Relaxed structures from a DFT study of Ti(CH3CH(CH3)O)2(NH2) adsorbed on N/Ti-terminated TiN(100)

They can include metastable forms and reference structures, such as a clean host or a free molecule. Learned potentials proposed many of the starting structures, and made any amorphous part.

A slab (C6H16N61O2Ti61), relaxed in rev-vdW-DF2 with the first 60 atoms held:
146
Lattice="12.3329 0 0 -5.8037 10.882 0 0 0 25" pbc="T T F"
N 0.01 0 6
Ti 7.627 0.363 6
N 2.912 0.726 6
Ti 10.529 1.088 6
N 5.814 1.451 6
Ti 1.098 1.814 6
N 8.716 2.176 6
Ti 4 2.539 6
N -0.715 2.902 6
Ti 6.902 3.265 6
N 2.186 3.627 6
Ti 9.804 3.99 6
N 5.088 4.353 6
Ti 0.373 4.715 6
N 7.99 5.078 6
Ti 3.275 5.441 6
N -1.441 5.804 6
Ti 6.177 6.167 6
N 1.461 6.529 6
Ti -3.255 6.892 6
N 4.363 7.255 6
Ti -0.353 7.617 6
N 7.265 7.98 6
Ti 2.549 8.343 6
N -2.166 8.706 6
Ti 5.451 9.068 6
N 0.736 9.431 6
Ti -3.98 9.794 6
N 3.637 10.156 6
Ti -1.078 10.519 6
Ti 0.01 0 8.115
N 7.627 0.363 8.115
Ti 2.912 0.726 8.115
N 10.529 1.088 8.115
Ti 5.814 1.451 8.115
N 1.098 1.814 8.115
Ti 8.716 2.176 8.115
N 4 2.539 8.115
Ti -0.715 2.902 8.115
N 6.902 3.265 8.115
Ti 2.186 3.627 8.115
N 9.804 3.99 8.115
Ti 5.088 4.353 8.115
N 0.373 4.715 8.115
Ti 7.99 5.078 8.115
N 3.275 5.441 8.115
Ti -1.441 5.804 8.115
N 6.177 6.167 8.115
Ti 1.461 6.529 8.115
N -3.255 6.892 8.115
Ti 4.363 7.255 8.115
N -0.353 7.617 8.115
Ti 7.265 7.98 8.115
N 2.549 8.343 8.115
Ti -2.166 8.706 8.115
N 5.451 9.068 8.115
Ti 0.736 9.431 8.115
N -3.98 9.794 8.115
Ti 3.637 10.156 8.115
N -1.078 10.519 8.115
N 0.008 0.002 10.245
N 2.911 0.725 10.244
Ti 10.503 1.082 10.233
Ti 1.098 1.816 10.217
N 8.715 2.178 10.249
Ti 4.017 2.529 10.23
N -0.717 2.897 10.238
Ti 6.903 3.233 10.233
N 2.188 3.626 10.244
Ti 9.793 3.969 10.238
N 5.091 4.351 10.247
Ti 0.368 4.717 10.216
N 7.985 5.075 10.246
Ti 3.269 5.439 10.213
N -1.445 5.797 10.244
Ti 6.176 6.17 10.215
N 1.461 6.531 10.242
Ti -3.249 6.892 10.212
N 4.362 7.253 10.241
Ti -0.351 7.62 10.216
N 7.263 7.981 10.243
Ti 2.558 8.358 10.22
N -2.164 8.709 10.242
Ti 5.434 9.078 10.236
N 0.742 9.438 10.249
Ti -3.978 9.788 10.213
Ti -1.063 10.539 10.231
N 5.817 1.449 10.258
N 3.635 10.156 10.258
Ti 7.641 0.381 10.357
Ti 0.028 0.006 12.232
Ti 2.898 0.717 12.234
Ti -0.693 2.903 12.233
Ti 2.192 3.623 12.235
Ti 5.085 4.37 12.235
Ti 7.981 5.105 12.232
Ti -1.439 5.81 12.232
Ti 1.468 6.506 12.233
Ti 4.36 7.236 12.232
Ti 7.258 7.983 12.234
Ti -2.189 8.703 12.235
Ti 0.682 9.337 12.242
N 7.635 0.353 12.42
N 10.56 1.093 12.357
Ti 5.749 1.483 12.374
N 1.101 1.812 12.392
Ti 8.757 2.255 12.371
N 3.982 2.548 12.393
N 6.893 3.296 12.367
N 9.829 4.038 12.369
N 0.377 4.713 12.388
N 3.272 5.439 12.395
N 6.175 6.168 12.392
N -3.259 6.896 12.387
N -0.359 7.605 12.401
N 2.538 8.319 12.367
N 5.468 9.053 12.401
N -3.98 9.791 12.394
Ti 3.705 10.118 12.356
N -1.091 10.5 12.387
Ti 7.845 0.613 14.313
O 8.756 2.279 14.501
O 3.39 10.138 14.544
N 5.924 1.235 14.628
H -0.997 3.332 14.644
H 3.784 8.149 14.839
H 5.157 0.6 14.863
H 5.779 2.109 15.144
H 5.875 9.481 15.129
H 9.141 4.123 15.301
C 3.77 9.091 15.43
H 11.122 1.788 15.536
C -1.457 2.861 15.529
C 9.364 3.061 15.529
C 5.17 9.359 15.965
H 1.737 8.747 16.104
H -1.001 3.341 16.408
C 2.731 8.942 16.535
H 5.514 8.521 16.591
H 5.18 10.277 16.574
H 7.652 2.818 16.846
C 8.744 2.695 16.874
H 8.974 1.646 17.129
H 2.68 9.86 17.144
H 2.986 8.105 17.203
H 9.144 3.332 17.677

A slab (C6H16N61O2Ti61, net moment 0.5 μB), relaxed in rev-vdW-DF2 with the first 60 atoms held:
146
Lattice="12.3329 0 0 -5.8037 10.882 0 0 0 25" pbc="T T F"
N 0.01 0 6
Ti 7.627 0.363 6
N 2.912 0.726 6
Ti 10.529 1.088 6
N 5.814 1.451 6
Ti 1.098 1.814 6
N 8.716 2.176 6
Ti 4 2.539 6
N -0.715 2.902 6
Ti 6.902 3.265 6
N 2.186 3.627 6
Ti 9.804 3.99 6
N 5.088 4.353 6
Ti 0.373 4.715 6
N 7.99 5.078 6
Ti 3.275 5.441 6
N -1.441 5.804 6
Ti 6.177 6.167 6
N 1.461 6.529 6
Ti -3.255 6.892 6
N 4.363 7.255 6
Ti -0.353 7.617 6
N 7.265 7.98 6
Ti 2.549 8.343 6
N -2.166 8.706 6
Ti 5.451 9.068 6
N 0.736 9.431 6
Ti -3.98 9.794 6
N 3.637 10.156 6
Ti -1.078 10.519 6
Ti 0.01 0 8.115
N 7.627 0.363 8.115
Ti 2.912 0.726 8.115
N 10.529 1.088 8.115
Ti 5.814 1.451 8.115
N 1.098 1.814 8.115
Ti 8.716 2.176 8.115
N 4 2.539 8.115
Ti -0.715 2.902 8.115
N 6.902 3.265 8.115
Ti 2.186 3.627 8.115
N 9.804 3.99 8.115
Ti 5.088 4.353 8.115
N 0.373 4.715 8.115
Ti 7.99 5.078 8.115
N 3.275 5.441 8.115
Ti -1.441 5.804 8.115
N 6.177 6.167 8.115
Ti 1.461 6.529 8.115
N -3.255 6.892 8.115
Ti 4.363 7.255 8.115
N -0.353 7.617 8.115
Ti 7.265 7.98 8.115
N 2.549 8.343 8.115
Ti -2.166 8.706 8.115
N 5.451 9.068 8.115
Ti 0.736 9.431 8.115
N -3.98 9.794 8.115
Ti 3.637 10.156 8.115
N -1.078 10.519 8.115
Ti 7.629 0.357 10.214
Ti 10.546 1.107 10.231
N 5.812 1.453 10.245
N 8.716 2.175 10.244
Ti 3.973 2.531 10.232
Ti 6.904 3.266 10.214
N 2.186 3.629 10.248
Ti 9.82 3.979 10.23
N 5.088 4.348 10.245
Ti 0.373 4.684 10.232
N 7.992 5.076 10.244
Ti 3.262 5.421 10.238
N -1.438 5.802 10.246
Ti 6.174 6.171 10.213
N 1.457 6.526 10.242
Ti -3.26 6.89 10.213
N 4.359 7.248 10.245
Ti -0.351 7.62 10.216
N 7.266 7.983 10.242
Ti 2.555 8.342 10.212
N -2.167 8.704 10.241
Ti 5.452 9.07 10.216
N 0.734 9.432 10.243
Ti -3.974 9.81 10.222
N 3.64 10.16 10.243
Ti -1.095 10.53 10.236
N 0.016 0.008 10.253
N 2.91 0.724 10.257
N -0.713 2.899 10.258
Ti 1.111 1.832 10.356
Ti 5.832 1.458 12.233
Ti 8.702 2.167 12.233
Ti 5.113 4.355 12.232
Ti 7.995 5.075 12.235
Ti -1.445 5.82 12.232
Ti 1.453 6.555 12.23
Ti 4.366 7.258 12.234
Ti 7.272 7.958 12.233
Ti -2.168 8.685 12.231
Ti 0.729 9.433 12.234
Ti 3.614 10.153 12.236
Ti 6.485 10.792 12.252
N 7.627 0.36 12.394
Ti 2.983 0.684 12.357
N 10.513 1.069 12.384
N 1.107 1.805 12.42
N 4.032 2.546 12.361
Ti -0.781 2.934 12.378
N 6.904 3.264 12.391
Ti 2.221 3.708 12.368
N 9.785 3.999 12.393
N 0.361 4.745 12.359
N 3.299 5.484 12.374
N 6.181 6.163 12.387
N -3.258 6.891 12.394
N -0.354 7.618 12.393
N 2.545 8.345 12.388
N 5.445 9.056 12.402
N -3.989 9.769 12.365
N -1.06 10.504 12.397
Ti 1.312 2.043 14.312
O 2.682 0.702 14.54
O 2.195 3.729 14.499
N -0.603 2.699 14.625
H -2.833 9.575 14.832
H 10.96 2.078 14.884
H 3.559 5.181 14.949
H 1.243 6.15 14.996
H -0.728 3.584 15.128
H -0.66 10.796 15.059
C -2.774 10.518 15.419
C 2.739 4.636 15.457
C 1.673 5.642 15.875
C -1.346 10.707 15.914
H -4.802 10.293 16.156
H 4.063 3.138 16.286
H 0.85 5.136 16.406
H 4.536 0.735 16.528
H 2.098 6.409 16.54
H -1.032 9.846 16.524
C 3.31 3.859 16.635
C -3.785 10.433 16.556
H 2.041 0.473 17.16
H 2.51 3.306 17.159
H -3.557 9.586 17.221
H 3.784 4.538 17.36

A slab (C6H16N61O2Ti61), relaxed in rev-vdW-DF2 with the first 60 atoms held:
146
Lattice="12.3329 0 0 -5.8037 10.882 0 0 0 25" pbc="T T F"
N 0.01 0 6
Ti 7.627 0.363 6
N 2.912 0.726 6
Ti 10.529 1.088 6
N 5.814 1.451 6
Ti 1.098 1.814 6
N 8.716 2.176 6
Ti 4 2.539 6
N -0.715 2.902 6
Ti 6.902 3.265 6
N 2.186 3.627 6
Ti 9.804 3.99 6
N 5.088 4.353 6
Ti 0.373 4.715 6
N 7.99 5.078 6
Ti 3.275 5.441 6
N -1.441 5.804 6
Ti 6.177 6.167 6
N 1.461 6.529 6
Ti -3.255 6.892 6
N 4.363 7.255 6
Ti -0.353 7.617 6
N 7.265 7.98 6
Ti 2.549 8.343 6
N -2.166 8.706 6
Ti 5.451 9.068 6
N 0.736 9.431 6
Ti -3.98 9.794 6
N 3.637 10.156 6
Ti -1.078 10.519 6
Ti 0.01 0 8.115
N 7.627 0.363 8.115
Ti 2.912 0.726 8.115
N 10.529 1.088 8.115
Ti 5.814 1.451 8.115
N 1.098 1.814 8.115
Ti 8.716 2.176 8.115
N 4 2.539 8.115
Ti -0.715 2.902 8.115
N 6.902 3.265 8.115
Ti 2.186 3.627 8.115
N 9.804 3.99 8.115
Ti 5.088 4.353 8.115
N 0.373 4.715 8.115
Ti 7.99 5.078 8.115
N 3.275 5.441 8.115
Ti -1.441 5.804 8.115
N 6.177 6.167 8.115
Ti 1.461 6.529 8.115
N -3.255 6.892 8.115
Ti 4.363 7.255 8.115
N -0.353 7.617 8.115
Ti 7.265 7.98 8.115
N 2.549 8.343 8.115
Ti -2.166 8.706 8.115
N 5.451 9.068 8.115
Ti 0.736 9.431 8.115
N -3.98 9.794 8.115
Ti 3.637 10.156 8.115
N -1.078 10.519 8.115
Ti 7.617 0.339 10.231
N 2.917 0.722 10.245
Ti 10.527 1.092 10.219
N 5.812 1.446 10.246
Ti 1.093 1.813 10.217
N 8.709 2.17 10.247
Ti 4.001 2.539 10.217
N -0.718 2.9 10.238
Ti 6.903 3.265 10.218
N 2.187 3.625 10.24
Ti 9.805 3.989 10.213
N 5.091 4.349 10.242
Ti 0.369 4.717 10.224
N 7.993 5.08 10.245
Ti 3.278 5.438 10.218
Ti 6.177 6.161 10.215
Ti -3.243 6.902 10.224
N 4.36 7.257 10.246
N 7.264 7.978 10.241
Ti 2.529 8.351 10.228
Ti 5.45 9.069 10.215
N 0.737 9.431 10.246
Ti -3.961 9.782 10.232
N 3.639 10.156 10.243
Ti -1.064 10.489 10.232
N -5.79 10.878 10.245
N -1.438 5.811 10.26
N 1.457 6.532 10.265
N -2.169 8.706 10.251
Ti -0.359 7.644 10.379
Ti 2.912 0.739 12.231
Ti 5.81 1.466 12.233
Ti 8.718 2.176 12.234
Ti -0.708 2.883 12.233
Ti 2.185 3.61 12.232
Ti 5.085 4.351 12.236
Ti 7.971 5.073 12.235
Ti 4.376 7.259 12.236
Ti 7.25 7.969 12.23
Ti 3.654 10.158 12.233
Ti -5.793 10.879 12.235
Ti -1.477 5.733 12.259
Ti 1.524 6.484 12.263
N 7.646 0.389 12.364
N 10.531 1.085 12.392
N 1.098 1.809 12.397
N 4.001 2.539 12.392
N 6.9 3.263 12.39
N 9.801 3.98 12.398
N 0.378 4.698 12.383
N 3.278 5.434 12.398
N 6.176 6.162 12.393
N -3.276 6.872 12.367
N 2.573 8.336 12.388
Ti -2.213 8.738 12.357
N 5.452 9.067 12.392
Ti 0.769 9.467 12.38
N -4.005 9.803 12.375
N -1.08 10.543 12.374
N -0.358 7.604 12.469
Ti -0.463 7.766 14.444
O -2.16 8.628 14.498
N 0.767 9.385 14.566
H -0.379 3.917 14.809
H -4.182 8.646 14.819
H 1.711 9.238 14.935
H 1.997 4.858 14.996
H 0.368 10.205 15.034
H 2.523 0.05 15.139
C -3.252 8.782 15.41
O -0.058 6.468 15.639
C -0.545 4.115 15.88
H -1.61 4.347 16.03
H -3.213 6.712 16.045
C -3.236 10.201 15.961
C 1.814 5.017 16.071
C 0.333 5.284 16.314
H 2.423 5.873 16.396
H -0.297 3.208 16.451
C -3.199 7.716 16.495
H -2.316 10.378 16.539
H 2.146 4.122 16.619
H -4.103 10.371 16.618
H -2.281 7.814 17.097
H -4.066 7.811 17.164
H 0.174 5.469 17.396

A slab (C6H16N61O2Ti61, net moment 0.6 μB), relaxed in rev-vdW-DF2 with the first 60 atoms held:
146
Lattice="12.3329 0 0 -5.8037 10.882 0 0 0 25" pbc="T T F"
N 0.01 0 6
Ti 7.627 0.363 6
N 2.912 0.726 6
Ti 10.529 1.088 6
N 5.814 1.451 6
Ti 1.098 1.814 6
N 8.716 2.176 6
Ti 4 2.539 6
N -0.715 2.902 6
Ti 6.902 3.265 6
N 2.186 3.627 6
Ti 9.804 3.99 6
N 5.088 4.353 6
Ti 0.373 4.715 6
N 7.99 5.078 6
Ti 3.275 5.441 6
N -1.441 5.804 6
Ti 6.177 6.167 6
N 1.461 6.529 6
Ti -3.255 6.892 6
N 4.363 7.255 6
Ti -0.353 7.617 6
N 7.265 7.98 6
Ti 2.549 8.343 6
N -2.166 8.706 6
Ti 5.451 9.068 6
N 0.736 9.431 6
Ti -3.98 9.794 6
N 3.637 10.156 6
Ti -1.078 10.519 6
Ti 0.01 0 8.115
N 7.627 0.363 8.115
Ti 2.912 0.726 8.115
N 10.529 1.088 8.115
Ti 5.814 1.451 8.115
N 1.098 1.814 8.115
Ti 8.716 2.176 8.115
N 4 2.539 8.115
Ti -0.715 2.902 8.115
N 6.902 3.265 8.115
Ti 2.186 3.627 8.115
N 9.804 3.99 8.115
Ti 5.088 4.353 8.115
N 0.373 4.715 8.115
Ti 7.99 5.078 8.115
N 3.275 5.441 8.115
Ti -1.441 5.804 8.115
N 6.177 6.167 8.115
Ti 1.461 6.529 8.115
N -3.255 6.892 8.115
Ti 4.363 7.255 8.115
N -0.353 7.617 8.115
Ti 7.265 7.98 8.115
N 2.549 8.343 8.115
Ti -2.166 8.706 8.115
N 5.451 9.068 8.115
Ti 0.736 9.431 8.115
N -3.98 9.794 8.115
Ti 3.637 10.156 8.115
N -1.078 10.519 8.115
Ti 7.623 0.366 10.215
N 2.907 0.724 10.246
Ti 10.549 1.074 10.229
N 5.809 1.454 10.241
Ti 1.082 1.791 10.231
N 8.719 2.176 10.244
Ti 3.999 2.54 10.214
N -0.713 2.901 10.243
Ti 6.897 3.264 10.215
N 2.188 3.626 10.248
Ti 9.809 3.988 10.213
N 5.089 4.358 10.246
Ti 0.379 4.712 10.214
N 7.987 5.079 10.245
Ti 3.288 5.465 10.238
N -1.444 5.805 10.243
Ti 6.168 6.194 10.231
N 1.463 6.527 10.241
Ti -3.274 6.904 10.232
Ti -0.349 7.613 10.214
Ti 2.565 8.333 10.221
N -2.169 8.709 10.241
N 0.736 9.429 10.242
Ti -4.011 9.793 10.232
Ti -1.08 10.524 10.217
N 4.364 7.261 10.257
N 7.269 7.98 10.25
N 3.64 10.154 10.256
N -5.799 10.876 10.258
Ti 5.469 9.055 10.361
Ti 2.93 0.73 12.234
Ti 5.815 1.45 12.236
Ti 8.713 2.196 12.235
Ti -0.723 2.915 12.234
Ti 2.185 3.629 12.234
Ti 5.097 4.335 12.235
Ti 7.992 5.056 12.23
Ti -1.44 5.802 12.233
Ti 1.441 6.53 12.232
Ti -2.143 8.713 12.227
Ti 0.716 9.425 12.232
Ti 3.545 10.211 12.253
Ti 0.037 0.061 12.379
N 7.615 0.369 12.398
N 10.511 1.105 12.386
N 1.11 1.835 12.39
N 4.002 2.539 12.388
N 6.901 3.263 12.392
N 9.806 3.99 12.392
N 0.37 4.715 12.388
N 3.258 5.42 12.396
N 6.183 6.136 12.361
N -3.213 6.868 12.373
Ti 4.324 7.191 12.36
N -0.351 7.617 12.395
Ti 7.349 7.945 12.37
N 2.525 8.352 12.368
N 5.444 9.059 12.421
N -3.952 9.807 12.358
N -1.078 10.523 12.393
Ti 5.679 8.857 14.315
O 4.341 7.48 14.54
O 7.367 7.976 14.502
N 6.338 10.773 14.627
H 2.334 7.185 14.836
H 11.52 0.662 14.885
H -2.491 8.85 14.92
H 8.777 6.577 14.98
H 0.693 0.016 15.129
H 3.561 5.016 15.063
C 3.279 7.13 15.421
C 8.273 7.437 15.463
C -3.007 8.478 15.822
C 3.473 5.703 15.918
H 3.049 9.158 16.156
H -3.47 9.344 16.322
H 6.745 6.207 16.377
H 2.615 5.387 16.531
H 4.386 5.629 16.528
H -2.247 8.051 16.494
C 3.192 8.142 16.557
C 7.499 6.947 16.68
H 6.988 7.788 17.178
H 2.347 7.913 17.224
H 4.116 8.123 17.16
H 8.175 6.479 17.412
